Relaxed crystal structures

Ca2ScOsO6 (P21/c), relaxed in r2SCAN:
{"group": "P2_1/c", "cell": {"a": 5.449, "b": 5.615, "c": 9.495, "beta": 124.85}, "sites": [["Ca", "4e", 0.2627, 0.0529, 0.7497], ["Sc", "2a", 0, 0, 0], ["Os", "2d", 0.5, 0, 0.5], ["O", "4e", 0.1652, 0.0299, 0.2581], ["O", "4e", 0.2573, 0.6963, 0.0476], ["O", "4e", 0.3579, 0.2118, 0.0501]]}

Ca2MnReO6 (P21/c), relaxed in r2SCAN:
{"group": "P2_1/c", "cell": {"a": 5.417, "b": 5.66, "c": 9.383, "beta": 125.55}, "sites": [["Ca", "4e", 0.269, 0.0573, 0.7485], ["Mn", "2a", 0, 0, 0], ["Re", "2d", 0.5, 0, 0.5], ["O", "4e", 0.1648, 0.0316, 0.2646], ["O", "4e", 0.2618, 0.6955, 0.0497], ["O", "4e", 0.3656, 0.2157, 0.0559]]}

Ca2MnSbO6 (P-1), relaxed in r2SCAN:
{"group": "P-1", "cell": {"a": 5.497, "b": 5.638, "c": 7.563, "alpha": 89.54, "beta": 89.61, "gamma": 85.84}, "sites": [["Ca", "2i", 0.0019, 0.5517, 0.2499], ["Ca", "2i", 0.484, 0.051, 0.249], ["Mn", "1a", 0, 0, 0], ["Mn", "1h", 0.5, 0.5, 0.5], ["Sb", "1b", 0, 0, 0.5], ["Sb", "1e", 0.5, 0.5, 0], ["O", "2i", 0.0923, 0.0277, 0.7546], ["O", "2i", 0.1845, 0.2775, 0.4518], ["O", "2i", 0.2187, 0.3139, 0.0433], ["O", "2i", 0.2954, 0.8025, 0.0464], ["O", "2i", 0.3032, 0.7914, 0.4497], ["O", "2i", 0.4096, 0.5336, 0.7447]]}

Ca2FeTcO6 (P21/c), relaxed in r2SCAN:
{"group": "P2_1/c", "cell": {"a": 5.364, "b": 5.517, "c": 9.346, "beta": 125.16}, "sites": [["Ca", "4e", 0.2607, 0.0515, 0.7489], ["Fe", "2a", 0, 0, 0], ["Tc", "2d", 0.5, 0, 0.5], ["O", "4e", 0.1688, 0.0243, 0.2537], ["O", "4e", 0.2518, 0.7017, 0.0446], ["O", "4e", 0.348, 0.2097, 0.0452]]}

Ca2MnReO6 (R3), relaxed in r2SCAN:
{"group": "R3", "cell": {"a": 5.534, "c": 13.366}, "sites": [["Ca", "3a", 0, 0, 0.285], ["Ca", "3a", 0, 0, 0.7832], ["Mn", "3a", 0, 0, 0.0237], ["Re", "3a", 0, 0, 0.5197], ["O", "9b", 0.091, 0.3561, 0.0985], ["O", "9b", 0.9134, 0.6589, 0.9269]]}

Ca2FeCrO6 (P21/c), relaxed in r2SCAN:
{"group": "P2_1/c", "cell": {"a": 5.362, "b": 5.36, "c": 9.07, "beta": 126.03}, "sites": [["Ca", "4e", 0.2582, 0.0388, 0.7502], ["Fe", "2a", 0, 0, 0], ["Cr", "2d", 0.5, 0, 0.5], ["O", "4e", 0.1728, 0.0172, 0.2463], ["O", "4e", 0.2468, 0.7208, 0.0402], ["O", "4e", 0.3396, 0.2272, 0.0396]]}

Ca2CrSbO6 (P21/c), relaxed in r2SCAN:
{"group": "P2_1/c", "cell": {"a": 5.401, "b": 5.515, "c": 9.417, "beta": 125.24}, "sites": [["Ca", "4e", 0.261, 0.0484, 0.7493], ["Cr", "2a", 0, 0, 0], ["Sb", "2d", 0.5, 0, 0.5], ["O", "4e", 0.1619, 0.0262, 0.2508], ["O", "4e", 0.2505, 0.7048, 0.0456], ["O", "4e", 0.3443, 0.2073, 0.0469]]}
